Relaxed structures from a DFT study of a Ge vacancy near the interface of pseudomorphic Si0.75Ge0.25 on Si(001)

They can include metastable forms and reference structures, such as a clean host or a free molecule. Learned potentials proposed many of the starting structures, and made any amorphous part.

A periodic cell (Ge29Si210, charge -4), relaxed in r2SCAN:
239
Lattice="12.174 0 0 0 12.174 0 0 0 32.9198" pbc="T T T"
Si 7.913 0.61 0.697
Si 11.56 1.87 0.705
Si 3.034 3.046 0.723
Si 6.674 4.3 0.702
Ge 10.338 5.489 0.728
Si 1.823 6.697 0.724
Si 5.464 7.939 0.719
Ge 9.116 9.147 0.725
Ge 0.625 10.321 0.703
Si 4.264 11.578 0.726
Ge 0.007 0.042 2.105
Si 3.654 1.23 2.097
Ge 7.306 2.457 2.097
Si 10.966 3.651 2.126
Si 2.401 4.866 2.081
Si 6.097 6.124 2.073
Si 9.741 7.326 2.141
Si 1.221 8.494 2.13
Si 4.846 9.754 2.106
Si 8.466 10.993 2.105
Si 1.857 0.635 3.489
Si 5.461 1.822 3.481
Si 9.157 3.054 3.497
Si 0.597 4.305 3.488
Ge 4.239 5.526 3.465
Si 7.898 6.736 3.461
Si 11.568 7.919 3.503
Si 3.026 9.163 3.494
Si 6.66 10.377 3.481
Ge 10.297 11.592 3.52
Si 7.282 8.546 4.819
Si 6.077 0.029 4.863
Si 9.711 1.27 4.919
Ge 1.202 2.46 4.897
Ge 4.861 3.652 4.902
Ge 8.52 4.903 4.877
Si 12.172 6.111 4.893
Si 3.601 7.351 4.876
Si 10.959 9.736 4.86
Si 2.45 11.003 4.858
Ge 5.467 7.927 6.247
Ge 9.116 9.123 6.239
Si 4.249 11.652 6.232
Si 7.875 0.675 6.251
Si 11.524 1.856 6.302
Si 3.021 3.085 6.317
Si 6.695 4.286 6.295
Si 10.367 5.497 6.281
Si 1.813 6.734 6.275
Ge 0.598 10.407 6.265
Si 9.706 7.287 7.645
Si 1.207 8.56 7.646
Si 12.142 0.065 7.698
Si 3.646 1.261 7.655
Si 7.287 2.471 7.654
Si 10.943 3.681 7.667
Si 2.42 4.918 7.659
Si 6.067 6.088 7.66
Ge 4.872 9.836 7.65
Ge 8.516 11.021 7.661
Si 1.82 0.665 9.024
Si 5.462 1.897 9.026
Si 9.113 3.065 9.029
Si 0.599 4.301 9.027
Si 4.252 5.485 9.031
Si 7.893 6.691 9.008
Ge 11.532 7.961 9.034
Ge 3.006 9.23 9.082
Si 6.69 10.423 9.066
Si 10.331 11.637 9.094
Si 1.239 2.484 10.381
Si 4.853 3.686 10.434
Si 8.471 4.878 10.378
Si 0.01 6.115 10.405
Ge 3.654 7.321 10.447
Ge 7.301 8.552 10.407
Ge 6.095 0.095 10.466
Si 9.655 1.271 10.464
Si 10.931 9.806 10.451
Si 2.405 11.091 10.485
Ge 11.576 1.823 11.763
Si 3.02 3.065 11.796
Si 6.695 4.292 11.793
Ge 10.309 5.537 11.758
Si 1.795 6.702 11.808
Si 5.491 7.946 11.836
Si 9.108 9.223 11.826
Si 0.6 10.375 11.797
Si 7.849 0.779 11.945
Ge 4.224 11.769 11.947
Si 2.461 4.894 13.144
Si 1.241 8.545 13.139
Ge 10.954 3.678 13.194
Si 6.065 6.101 13.16
Si 9.676 7.371 13.16
Ge 4.875 9.792 13.224
Si 8.474 11.047 13.195
Si 12.171 12.157 13.182
Si 3.71 1.495 13.424
Si 7.085 2.582 13.374
Si 1.838 0.566 14.51
Si 9.067 3.113 14.518
Si 0.674 4.234 14.518
Si 4.362 5.184 14.508
Si 7.877 6.744 14.536
Ge 11.555 7.945 14.516
Si 10.335 11.584 14.532
Si 3.051 9.03 14.566
Si 6.665 10.546 14.624
Si 5.15 2.768 15.235
Si 3.722 7.119 15.835
Si 5.969 0.298 15.924
Ge 9.681 1.249 15.913
Ge 1.235 2.38 15.935
Si 8.506 4.904 15.914
Ge 0.037 6.05 15.916
Si 7.28 8.606 15.888
Si 10.943 9.777 15.918
Si 2.457 10.907 15.892
Si 6.616 4.044 17.034
Si 3.282 2.911 17.06
Si 5.491 7.841 17.224
Si 7.851 0.569 17.303
Si 11.546 1.808 17.3
Si 10.34 5.45 17.275
Si 1.919 6.632 17.265
Si 9.127 9.115 17.264
Si 0.626 10.327 17.258
Si 4.283 11.521 17.264
Si 2.548 4.726 18.503
Si 6.094 5.925 18.476
Si 3.65 1.171 18.609
Si 7.326 2.431 18.614
Si 10.962 3.632 18.645
Si 9.747 7.279 18.616
Si 1.251 8.474 18.599
Si 4.875 9.669 18.595
Si 8.521 10.925 18.633
Si 0.006 12.144 18.634
Si 0.686 4.211 19.918
Si 4.296 5.416 19.924
Si 7.89 6.609 19.908
Si 1.84 0.578 19.987
Si 5.492 1.788 19.959
Si 9.139 3.012 19.998
Si 11.591 7.875 19.964
Si 3.059 9.092 19.977
Si 6.692 10.291 19.973
Si 10.354 11.526 19.988
Si 9.752 1.182 21.349
Si 1.23 2.406 21.337
Si 4.887 3.612 21.326
Si 8.533 4.842 21.337
Si 0.045 6.035 21.302
Si 3.673 7.244 21.305
Si 7.303 8.445 21.303
Si 10.976 9.695 21.338
Si 2.447 10.92 21.341
Si 6.096 12.136 21.327
Si 7.92 0.568 22.699
Si 11.58 1.8 22.704
Si 3.06 3.018 22.696
Si 6.707 4.228 22.698
Si 10.378 5.447 22.677
Si 1.85 6.66 22.686
Si 5.485 7.868 22.686
Si 9.134 9.075 22.676
Si 0.622 10.315 22.706
Si 4.274 11.536 22.699
Si 3.663 1.191 24.062
Si 7.314 2.401 24.062
Si 10.966 3.627 24.062
Si 2.447 4.841 24.062
Si 6.097 6.054 24.064
Si 9.761 7.268 24.053
Si 1.235 8.485 24.059
Si 4.882 9.702 24.052
Si 8.531 10.91 24.05
Si 0.014 12.147 24.066
Si 1.837 0.59 25.43
Si 5.487 1.803 25.428
Si 9.138 3.02 25.426
Si 0.618 4.243 25.428
Si 4.27 5.456 25.43
Si 7.929 6.668 25.422
Si 11.578 7.89 25.425
Si 3.056 9.107 25.424
Si 6.705 10.318 25.422
Si 10.354 11.538 25.421
Si 9.745 1.194 26.79
Si 1.225 2.419 26.794
Si 4.876 3.63 26.794
Si 8.527 4.844 26.793
Si 0.007 6.067 26.796
Si 3.661 7.285 26.792
Si 7.318 8.496 26.789
Si 10.967 9.719 26.79
Si 2.445 10.937 26.791
Si 6.094 12.148 26.788
Si 7.915 0.595 28.156
Si 11.57 1.817 28.158
Si 3.05 3.035 28.16
Si 6.698 4.246 28.16
Si 10.35 5.462 28.157
Si 1.833 6.688 28.159
Si 5.487 7.897 28.154
Si 9.138 9.12 28.158
Si 0.617 10.339 28.156
Si 4.266 11.554 28.16
Si 3.656 1.211 29.527
Si 7.302 2.42 29.527
Si 10.958 3.642 29.531
Si 2.439 4.865 29.525
Si 6.083 6.073 29.525
Si 9.737 7.291 29.52
Si 1.224 8.517 29.525
Si 4.876 9.725 29.518
Si 8.525 10.95 29.526
Si 0.008 12.167 29.523
Si 1.829 0.611 30.894
Si 5.475 1.827 30.902
Si 9.124 3.04 30.894
Si 0.615 4.264 30.892
Si 4.257 5.481 30.901
Si 7.904 6.697 30.886
Si 11.564 7.908 30.879
Si 3.054 9.126 30.891
Si 6.693 10.35 30.888
Si 10.353 11.575 30.887
Si 8.492 4.869 32.245
Si 7.273 8.517 32.248
Si 10.952 9.737 32.224
Si 2.471 10.963 32.246
Si 9.743 1.222 32.265
Si 1.219 2.441 32.261
Si 4.856 3.655 32.27
Si 0.017 6.099 32.252
Si 3.646 7.306 32.274
Si 6.086 12.172 32.263

A periodic cell (Ge29Si210, charge -3, net moment 1 μB), relaxed in r2SCAN:
239
Lattice="12.174 0 0 0 12.174 0 0 0 32.9198" pbc="T T T"
Si 7.917 0.6 0.7
Si 11.564 1.857 0.708
Si 3.038 3.034 0.723
Si 6.68 4.288 0.702
Ge 10.344 5.477 0.729
Si 1.829 6.686 0.723
Si 5.47 7.927 0.718
Ge 9.122 9.137 0.727
Ge 0.629 10.31 0.705
Si 4.269 11.567 0.727
Ge 0.012 0.027 2.108
Si 3.659 1.218 2.097
Ge 7.313 2.445 2.1
Si 10.971 3.636 2.126
Si 2.408 4.852 2.079
Si 6.106 6.11 2.072
Si 9.751 7.312 2.14
Si 1.23 8.481 2.128
Si 4.857 9.74 2.104
Si 8.474 10.98 2.107
Si 1.865 0.614 3.49
Si 5.47 1.8 3.481
Si 9.166 3.031 3.501
Si 0.606 4.282 3.486
Ge 4.25 5.5 3.461
Si 7.91 6.713 3.459
Si 11.581 7.897 3.502
Si 3.041 9.139 3.489
Si 6.671 10.354 3.483
Ge 10.306 11.568 3.525
Si 7.295 8.519 4.818
Si 6.088 0.006 4.863
Si 9.723 1.246 4.923
Ge 1.212 2.439 4.897
Ge 4.872 3.628 4.902
Ge 8.533 4.881 4.88
Si 0.01 6.085 4.892
Si 3.615 7.322 4.869
Si 10.972 9.708 4.864
Si 2.468 10.978 4.85
Ge 5.481 7.888 6.24
Ge 9.129 9.079 6.241
Si 4.263 11.62 6.232
Si 7.887 0.643 6.253
Si 11.538 1.829 6.306
Si 3.035 3.052 6.315
Si 6.709 4.253 6.294
Si 10.384 5.466 6.284
Si 1.831 6.694 6.266
Ge 0.623 10.373 6.255
Si 1.226 8.517 7.63
Ge 4.884 9.793 7.636
Si 0.009 0.031 7.683
Si 3.664 1.23 7.657
Si 7.301 2.438 7.656
Si 10.958 3.654 7.677
Si 2.436 4.881 7.659
Si 6.08 6.051 7.66
Si 9.713 7.241 7.66
Ge 8.533 10.98 7.652
Si 1.844 0.638 9.036
Si 5.48 1.855 9.03
Si 9.123 3.029 9.037
Si 0.622 4.262 9.037
Si 4.269 5.439 9.032
Si 7.898 6.625 9.029
Ge 11.557 7.919 9.025
Si 6.704 10.368 9.048
Ge 3.018 9.185 9.067
Si 10.376 11.584 9.055
Ge 6.118 0.034 10.443
Si 9.723 1.211 10.41
Si 1.278 2.46 10.41
Si 4.863 3.641 10.443
Si 8.443 4.804 10.429
Si 0.015 6.076 10.405
Ge 3.662 7.277 10.435
Ge 7.313 8.501 10.403
Si 10.967 9.768 10.432
Si 2.438 11.046 10.47
Ge 11.595 1.8 11.762
Si 3.066 3.024 11.843
Ge 10.309 5.491 11.755
Si 1.797 6.685 11.805
Si 5.498 7.877 11.828
Si 9.15 9.156 11.793
Si 0.624 10.366 11.79
Si 7.946 0.661 11.854
Si 6.673 4.143 11.876
Ge 4.245 11.739 11.932
Si 2.435 4.879 13.149
Si 1.246 8.539 13.136
Ge 10.924 3.641 13.199
Si 6.072 6.034 13.171
Si 9.691 7.326 13.15
Ge 4.903 9.748 13.196
Si 8.541 10.966 13.157
Si 0.05 12.159 13.187
Si 7.116 2.285 13.345
Si 3.865 1.469 13.458
Si 1.903 0.627 14.498
Si 9.025 3.025 14.512
Si 0.635 4.247 14.522
Si 4.25 5.428 14.549
Si 7.892 6.685 14.527
Ge 11.554 7.945 14.508
Si 10.372 11.567 14.516
Si 3.036 9.12 14.553
Si 6.744 10.405 14.578
Si 4.826 3.411 15.644
Si 6.096 0.208 15.679
Ge 9.714 1.22 15.913
Ge 1.219 2.413 15.927
Si 8.476 4.847 15.888
Ge 0.004 6.063 15.92
Si 3.657 7.283 15.884
Si 7.312 8.528 15.882
Si 10.955 9.777 15.915
Si 2.458 10.979 15.884
Si 6.581 4.181 17.129
Si 4.346 11.625 17.146
Si 7.831 0.574 17.228
Si 3.111 3.066 17.227
Si 5.482 7.913 17.241
Si 11.548 1.826 17.304
Si 10.296 5.45 17.268
Si 1.86 6.699 17.287
Si 9.129 9.127 17.259
Si 0.629 10.368 17.252
Si 6.072 6.033 18.55
Si 3.669 1.215 18.575
Si 7.28 2.431 18.571
Si 10.938 3.651 18.645
Si 2.448 4.853 18.619
Si 9.732 7.296 18.617
Si 1.225 8.534 18.618
Si 4.877 9.779 18.56
Si 8.505 10.958 18.608
Si 0.001 12.17 18.637
Si 7.886 6.672 19.948
Si 1.848 0.612 19.963
Si 5.477 1.822 19.962
Si 9.095 3.034 19.968
Si 0.611 4.263 19.978
Si 4.269 5.477 19.97
Si 11.566 7.909 19.973
Si 3.064 9.152 19.956
Si 6.686 10.34 19.968
Si 10.336 11.556 19.977
Si 9.726 1.213 21.334
Si 1.221 2.431 21.332
Si 4.87 3.647 21.333
Si 8.51 4.865 21.333
Si 0.001 6.087 21.341
Si 3.659 7.313 21.322
Si 7.29 8.505 21.322
Si 10.951 9.733 21.339
Si 2.441 10.961 21.335
Si 6.085 12.172 21.331
Si 7.907 0.601 22.702
Si 11.561 1.824 22.691
Si 3.044 3.045 22.699
Si 6.691 4.257 22.704
Si 10.341 5.476 22.696
Si 1.833 6.702 22.694
Si 5.475 7.911 22.702
Si 9.119 9.119 22.692
Si 0.61 10.347 22.696
Si 4.263 11.567 22.702
Si 12.17 -0.001 24.061
Si 3.651 1.219 24.065
Si 7.303 2.43 24.066
Si 10.955 3.65 24.061
Si 2.435 4.873 24.061
Si 6.083 6.084 24.067
Si 9.733 7.299 24.064
Si 1.218 8.523 24.064
Si 4.869 9.739 24.065
Si 8.518 10.947 24.063
Si 1.822 0.611 25.428
Si 5.477 1.824 25.432
Si 9.13 3.039 25.429
Si 0.607 4.263 25.426
Si 4.258 5.477 25.431
Si 7.91 6.692 25.433
Si 11.563 7.912 25.426
Si 3.043 9.132 25.43
Si 6.694 10.344 25.433
Si 10.346 11.562 25.428
Si 9.739 1.215 26.796
Si 1.216 2.438 26.794
Si 4.868 3.65 26.795
Si 8.518 4.863 26.796
Si 12.171 6.087 26.795
Si 3.65 7.305 26.794
Si 7.304 8.518 26.797
Si 10.956 9.738 26.794
Si 2.433 10.959 26.794
Si 6.084 12.171 26.797
Si 7.91 0.608 28.161
Si 11.566 1.829 28.161
Si 3.043 3.045 28.161
Si 6.692 4.257 28.163
Si 10.344 5.474 28.16
Si 1.825 6.698 28.159
Si 5.477 7.909 28.159
Si 9.13 9.132 28.162
Si 0.609 10.349 28.159
Si 4.257 11.567 28.163
Si 0.004 0.002 29.524
Si 3.651 1.221 29.531
Si 7.299 2.431 29.53
Si 10.955 3.652 29.534
Si 2.435 4.873 29.525
Si 6.079 6.083 29.526
Si 9.734 7.3 29.523
Si 1.22 8.525 29.526
Si 4.87 9.736 29.521
Si 8.521 10.959 29.529
Si 1.827 0.61 30.896
Si 5.474 1.827 30.904
Si 9.124 3.041 30.895
Si 0.614 4.265 30.894
Si 4.255 5.48 30.901
Si 7.903 6.697 30.887
Si 11.563 7.908 30.881
Si 3.052 9.126 30.892
Si 6.691 10.35 30.89
Si 10.352 11.575 30.889
Si 8.495 4.867 32.246
Si 7.276 8.516 32.249
Si 10.954 9.736 32.227
Si 2.472 10.961 32.248
Si 9.744 1.22 32.267
Si 1.219 2.438 32.263
Si 4.857 3.654 32.271
Si 0.019 6.097 32.253
Si 3.649 7.305 32.274
Si 6.087 12.171 32.266

A periodic cell (Ge29Si210, charge -2), relaxed in r2SCAN:
239
Lattice="12.174 0 0 0 12.174 0 0 0 32.9198" pbc="T T T"
Si 7.913 0.609 0.698
Si 11.563 1.866 0.706
Si 3.035 3.044 0.724
Si 6.677 4.298 0.703
Ge 10.34 5.487 0.728
Si 1.825 6.696 0.723
Si 5.465 7.937 0.719
Ge 9.119 9.145 0.726
Ge 0.626 10.32 0.703
Si 4.267 11.576 0.725
Ge 0.011 0.04 2.105
Si 3.657 1.229 2.096
Ge 7.309 2.456 2.099
Si 10.969 3.65 2.126
Si 2.405 4.866 2.082
Si 6.101 6.123 2.074
Si 9.746 7.323 2.139
Si 1.225 8.495 2.127
Si 4.85 9.753 2.105
Si 8.47 10.992 2.104
Si 1.86 0.632 3.49
Si 5.465 1.819 3.482
Si 9.159 3.051 3.498
Si 0.601 4.301 3.489
Ge 4.243 5.522 3.467
Si 7.903 6.734 3.461
Si 11.573 7.917 3.501
Si 3.03 9.16 3.493
Si 6.664 10.374 3.48
Ge 10.302 11.589 3.518
Si 7.286 8.544 4.82
Si 6.082 0.026 4.864
Si 9.715 1.267 4.919
Ge 1.207 2.457 4.897
Ge 4.865 3.65 4.903
Ge 8.526 4.902 4.877
Si 0.005 6.109 4.893
Si 3.607 7.35 4.875
Si 10.964 9.735 4.86
Si 2.453 11.001 4.859
Ge 5.471 7.925 6.247
Ge 9.12 9.121 6.238
Si 4.254 11.648 6.232
Si 7.878 0.673 6.252
Si 11.528 1.852 6.301
Si 3.025 3.082 6.316
Si 6.7 4.284 6.293
Si 10.373 5.495 6.279
Si 1.819 6.732 6.274
Ge 0.6 10.404 6.266
Si 9.712 7.285 7.643
Si 1.212 8.558 7.647
Si 12.146 0.063 7.698
Si 3.651 1.259 7.655
Si 7.291 2.47 7.655
Si 10.949 3.678 7.666
Si 2.426 4.916 7.659
Si 6.073 6.087 7.659
Ge 4.875 9.833 7.65
Ge 8.52 11.019 7.66
Si 1.824 0.662 9.024
Si 5.465 1.895 9.027
Si 9.117 3.063 9.029
Si 0.603 4.298 9.028
Si 4.257 5.483 9.031
Si 7.899 6.69 9.007
Ge 11.537 7.959 9.034
Ge 3.01 9.226 9.083
Si 6.694 10.421 9.065
Si 10.333 11.635 9.095
Si 1.242 2.481 10.381
Si 4.856 3.685 10.434
Si 8.476 4.876 10.377
Si 0.013 6.113 10.405
Ge 3.659 7.319 10.447
Ge 7.306 8.55 10.406
Ge 6.097 0.093 10.465
Si 9.658 1.27 10.465
Si 10.935 9.804 10.45
Si 2.408 11.089 10.484
Ge 11.579 1.822 11.763
Si 3.023 3.063 11.795
Si 6.698 4.291 11.791
Ge 10.312 5.536 11.758
Si 1.798 6.701 11.808
Si 5.494 7.944 11.834
Si 9.111 9.221 11.825
Si 0.603 10.374 11.797
Si 7.849 0.778 11.945
Ge 4.226 11.767 11.945
Si 2.463 4.893 13.144
Si 1.242 8.544 13.139
Ge 10.956 3.678 13.194
Si 6.067 6.1 13.159
Si 9.677 7.371 13.16
Ge 4.877 9.791 13.223
Si 8.476 11.047 13.195
Si 12.172 12.156 13.182
Si 3.711 1.493 13.424
Si 7.087 2.582 13.373
Si 1.838 0.567 14.511
Si 9.068 3.113 14.518
Si 0.673 4.234 14.519
Si 4.363 5.182 14.507
Si 7.876 6.745 14.536
Ge 11.556 7.945 14.516
Si 10.335 11.584 14.532
Si 3.052 9.029 14.566
Si 6.664 10.547 14.623
Si 5.152 2.765 15.232
Si 3.721 7.118 15.836
Si 5.967 0.3 15.925
Ge 9.68 1.25 15.913
Ge 1.234 2.381 15.936
Si 8.504 4.904 15.914
Ge 0.035 6.051 15.915
Si 7.279 8.608 15.888
Si 10.942 9.777 15.918
Si 2.456 10.907 15.892
Si 6.613 4.046 17.034
Si 3.28 2.911 17.06
Si 5.489 7.842 17.224
Si 7.849 0.572 17.303
Si 11.544 1.809 17.3
Si 10.337 5.451 17.274
Si 1.917 6.632 17.264
Si 9.125 9.116 17.264
Si 0.625 10.328 17.257
Si 4.28 11.524 17.265
Si 2.546 4.727 18.503
Si 6.09 5.927 18.477
Si 3.646 1.174 18.611
Si 7.322 2.434 18.615
Si 10.958 3.634 18.645
Si 9.743 7.28 18.616
Si 1.248 8.475 18.599
Si 4.872 9.671 18.595
Si 8.517 10.927 18.632
Si 0.003 12.146 18.634
Si 0.682 4.212 19.916
Si 4.292 5.418 19.924
Si 7.886 6.611 19.909
Si 1.835 0.581 19.989
Si 5.487 1.79 19.96
Si 9.134 3.014 19.999
Si 11.586 7.876 19.963
Si 3.055 9.095 19.977
Si 6.688 10.294 19.973
Si 10.35 11.528 19.987
Si 9.748 1.185 21.349
Si 1.225 2.409 21.339
Si 4.883 3.615 21.328
Si 8.528 4.844 21.338
Si 0.042 6.037 21.301
Si 3.668 7.246 21.305
Si 7.299 8.448 21.302
Si 10.971 9.698 21.337
Si 2.442 10.922 21.341
Si 6.092 12.138 21.328
Si 7.915 0.571 22.699
Si 11.574 1.803 22.705
Si 3.054 3.021 22.697
Si 6.702 4.231 22.699
Si 10.374 5.448 22.676
Si 1.845 6.662 22.686
Si 5.481 7.87 22.686
Si 9.129 9.078 22.676
Si 0.617 10.317 22.706
Si 4.269 11.538 22.7
Si 3.658 1.194 24.062
Si 7.31 2.404 24.062
Si 10.961 3.63 24.063
Si 2.442 4.844 24.064
Si 6.092 6.057 24.064
Si 9.758 7.27 24.052
Si 1.23 8.488 24.059
Si 4.878 9.705 24.053
Si 8.527 10.913 24.051
Si 0.009 12.149 24.066
Si 1.832 0.591 25.431
Si 5.482 1.805 25.428
Si 9.133 3.022 25.427
Si 0.612 4.245 25.429
Si 4.265 5.458 25.43
Si 7.925 6.67 25.42
Si 11.574 7.891 25.425
Si 3.052 9.109 25.424
Si 6.7 10.319 25.422
Si 10.35 11.54 25.422
Si 9.742 1.197 26.792
Si 1.221 2.421 26.795
Si 4.873 3.633 26.794
Si 8.523 4.848 26.794
Si 0.003 6.07 26.797
Si 3.657 7.287 26.792
Si 7.316 8.499 26.788
Si 10.965 9.721 26.791
Si 2.443 10.939 26.791
Si 6.09 12.151 26.789
Si 7.911 0.596 28.157
Si 11.567 1.817 28.16
Si 3.046 3.035 28.16
Si 6.694 4.247 28.161
Si 10.346 5.463 28.16
Si 1.83 6.689 28.159
Si 5.485 7.898 28.152
Si 9.135 9.121 28.158
Si 0.615 10.338 28.156
Si 4.264 11.554 28.16
Si 3.655 1.212 29.528
Si 7.301 2.422 29.527
Si 10.957 3.644 29.532
Si 2.438 4.866 29.525
Si 6.081 6.076 29.525
Si 9.736 7.293 29.522
Si 1.223 8.518 29.524
Si 4.877 9.726 29.517
Si 8.525 10.951 29.526
Si 0.008 12.167 29.522
Si 1.828 0.609 30.894
Si 5.474 1.827 30.902
Si 9.124 3.039 30.894
Si 0.614 4.264 30.892
Si 4.256 5.48 30.9
Si 7.902 6.697 30.886
Si 11.564 7.908 30.879
Si 3.055 9.125 30.889
Si 6.693 10.348 30.888
Si 10.353 11.573 30.886
Si 8.495 4.869 32.246
Si 10.953 9.738 32.227
Si 2.473 10.962 32.246
Si 6.087 -0.001 32.264
Si 9.744 1.222 32.266
Si 1.22 2.441 32.261
Si 4.857 3.656 32.271
Si 0.018 6.1 32.253
Si 3.648 7.307 32.274
Si 7.275 8.518 32.25

A periodic cell (Ge29Si210, charge -1, net moment 1 μB), relaxed in r2SCAN:
239
Lattice="12.174 0 0 0 12.174 0 0 0 32.9198" pbc="T T T"
Si 7.915 0.608 0.696
Si 11.565 1.866 0.704
Si 3.037 3.042 0.72
Si 6.679 4.296 0.7
Ge 10.342 5.484 0.725
Si 1.827 6.694 0.718
Si 5.468 7.935 0.713
Ge 9.121 9.144 0.722
Ge 0.628 10.319 0.699
Si 4.269 11.574 0.722
Ge 0.015 0.038 2.1
Si 3.661 1.227 2.091
Ge 7.312 2.455 2.095
Si 10.972 3.649 2.123
Si 2.408 4.864 2.075
Si 6.104 6.121 2.067
Si 9.75 7.322 2.132
Si 1.229 8.493 2.12
Si 4.857 9.75 2.097
Si 8.475 10.99 2.099
Si 1.864 0.629 3.483
Si 5.469 1.816 3.476
Si 9.163 3.047 3.493
Si 0.605 4.3 3.483
Ge 4.246 5.517 3.457
Si 7.907 6.73 3.452
Si 11.578 7.915 3.492
Si 3.039 9.155 3.48
Si 6.67 10.371 3.473
Ge 10.308 11.586 3.512
Si 7.293 8.539 4.809
Si 2.467 10.994 4.843
Si 6.088 0.022 4.856
Si 9.722 1.262 4.912
Ge 1.213 2.456 4.887
Ge 4.87 3.647 4.893
Ge 8.531 4.9 4.868
Si 0.01 6.11 4.885
Si 3.611 7.344 4.862
Si 10.972 9.73 4.851
Si 7.886 0.663 6.242
Ge 5.476 7.916 6.228
Ge 9.128 9.112 6.225
Ge 0.62 10.391 6.245
Si 4.261 11.642 6.222
Si 11.538 1.848 6.291
Si 3.031 3.079 6.306
Si 6.706 4.279 6.282
Si 10.379 5.494 6.268
Si 1.826 6.73 6.265
Si 3.658 1.254 7.642
Si 7.299 2.464 7.638
Si 2.429 4.913 7.647
Si 6.078 6.084 7.644
Si 9.722 7.281 7.637
Si 1.223 8.554 7.643
Ge 4.88 9.818 7.63
Ge 8.528 11.004 7.646
Si 0.003 0.049 7.667
Si 10.956 3.679 7.651
Si 1.837 0.66 9.017
Si 5.475 1.887 9.008
Si 9.126 3.056 9.01
Si 0.607 4.298 9.017
Si 4.26 5.488 9.013
Si 7.902 6.683 8.994
Ge 11.549 7.95 9.03
Si 6.698 10.392 9.042
Si 10.374 11.602 9.045
Ge 3.022 9.229 9.079
Ge 6.102 0.067 10.425
Si 9.729 1.242 10.387
Si 1.246 2.482 10.368
Si 4.847 3.682 10.401
Si 8.481 4.868 10.363
Si 0.016 6.103 10.404
Ge 3.661 7.316 10.44
Ge 7.31 8.532 10.406
Si 10.954 9.797 10.443
Si 2.43 11.097 10.484
Si 7.943 0.673 11.815
Ge 11.592 1.815 11.755
Si 3.025 3.075 11.776
Si 6.677 4.286 11.762
Ge 10.307 5.525 11.753
Si 1.799 6.709 11.806
Si 5.493 7.929 11.838
Si 9.128 9.199 11.813
Si 0.621 10.381 11.794
Ge 4.257 11.782 11.953
Si 7.271 2.485 13.138
Si 2.434 4.89 13.138
Si 1.243 8.55 13.14
Ge 10.934 3.662 13.184
Si 6.063 6.075 13.173
Si 9.681 7.357 13.156
Ge 4.893 9.794 13.226
Si 8.509 11.017 13.187
Si 0.037 12.168 13.182
Si 3.77 1.557 13.414
Si 1.889 0.599 14.513
Si 9.05 3.074 14.536
Si 0.645 4.238 14.521
Si 4.305 5.253 14.528
Si 7.873 6.742 14.534
Ge 11.553 7.948 14.513
Si 10.364 11.582 14.525
Si 3.05 9.059 14.562
Si 6.683 10.553 14.621
Si 4.91 3.046 15.541
Si 6.005 0.316 15.919
Ge 9.682 1.222 15.924
Ge 1.197 2.383 15.93
Si 8.464 4.887 15.899
Ge 0.006 6.053 15.917
Si 3.692 7.171 15.865
Si 7.282 8.609 15.889
Si 10.946 9.778 15.92
Si 2.467 10.931 15.896
Si 6.595 4.079 17.098
Si 3.143 2.945 17.186
Si 5.483 7.87 17.235
Si 7.856 0.553 17.319
Si 11.529 1.807 17.315
Si 10.304 5.44 17.274
Si 1.879 6.658 17.274
Si 9.126 9.118 17.267
Si 0.627 10.344 17.256
Si 4.297 11.547 17.255
Si 6.069 5.969 18.515
Si 3.645 1.163 18.637
Si 7.307 2.417 18.625
Si 2.497 4.792 18.568
Si 9.731 7.279 18.618
Si 1.233 8.498 18.611
Si 4.869 9.697 18.607
Si 12.17 12.147 18.644
Si 10.94 3.637 18.65
Si 8.521 10.918 18.652
Si 7.883 6.625 19.929
Si 1.821 0.584 20.003
Si 5.479 1.795 19.983
Si 9.118 3.023 20.004
Si 0.644 4.223 19.95
Si 4.278 5.439 19.959
Si 11.572 7.883 19.969
Si 3.049 9.107 19.983
Si 6.685 10.302 19.988
Si 10.348 11.529 20.003
Si 4.873 3.623 21.344
Si 8.517 4.851 21.349
Si 0.023 6.054 21.322
Si 3.657 7.268 21.329
Si 7.291 8.459 21.32
Si 6.086 12.141 21.345
Si 9.736 1.19 21.354
Si 1.215 2.414 21.352
Si 10.963 9.7 21.351
Si 2.436 10.927 21.353
Si 7.91 0.577 22.711
Si 11.562 1.807 22.713
Si 3.044 3.026 22.709
Si 6.694 4.237 22.712
Si 10.36 5.456 22.692
Si 1.834 6.67 22.701
Si 5.475 7.879 22.703
Si 9.122 9.084 22.69
Si 0.61 10.319 22.715
Si 4.261 11.543 22.712
Si 3.651 1.199 24.072
Si 7.304 2.409 24.072
Si 10.954 3.635 24.072
Si 2.434 4.85 24.073
Si 6.085 6.062 24.075
Si 9.748 7.277 24.065
Si 1.224 8.495 24.073
Si 4.872 9.713 24.067
Si 8.521 10.919 24.062
Si 0 12.153 24.072
Si 1.824 0.595 25.436
Si 5.477 1.809 25.435
Si 9.128 3.026 25.435
Si 0.606 4.248 25.436
Si 4.259 5.462 25.438
Si 7.918 6.674 25.431
Si 11.567 7.895 25.434
Si 3.047 9.113 25.434
Si 6.696 10.325 25.432
Si 10.345 11.543 25.43
Si 9.739 1.2 26.797
Si 1.217 2.424 26.8
Si 4.869 3.636 26.8
Si 8.519 4.851 26.801
Si -0.001 6.073 26.803
Si 3.654 7.291 26.799
Si 7.311 8.503 26.796
Si 10.96 9.725 26.798
Si 2.438 10.944 26.796
Si 6.087 12.156 26.796
Si 7.909 0.599 28.161
Si 11.564 1.819 28.164
Si 3.043 3.037 28.164
Si 6.691 4.249 28.166
Si 10.344 5.465 28.164
Si 1.827 6.69 28.163
Si 5.482 7.9 28.158
Si 9.132 9.123 28.163
Si 0.612 10.341 28.16
Si 4.26 11.557 28.163
Si 3.653 1.214 29.53
Si 7.3 2.425 29.53
Si 10.956 3.646 29.535
Si 2.437 4.867 29.527
Si 6.08 6.078 29.527
Si 9.735 7.295 29.524
Si 1.222 8.519 29.527
Si 4.875 9.729 29.519
Si 8.523 10.954 29.528
Si 0.006 12.169 29.525
Si 1.827 0.61 30.895
Si 5.474 1.827 30.902
Si 9.123 3.039 30.894
Si 0.614 4.264 30.893
Si 4.255 5.48 30.9
Si 7.903 6.696 30.886
Si 11.563 7.909 30.88
Si 3.054 9.126 30.889
Si 6.692 10.35 30.889
Si 10.352 11.574 30.887
Si 8.496 4.869 32.245
Si 7.277 8.518 32.247
Si 10.954 9.739 32.226
Si 2.474 10.963 32.244
Si 6.088 0 32.263
Si 9.745 1.222 32.266
Si 1.221 2.441 32.26
Si 4.858 3.656 32.269
Si 0.019 6.1 32.251
Si 3.649 7.307 32.271
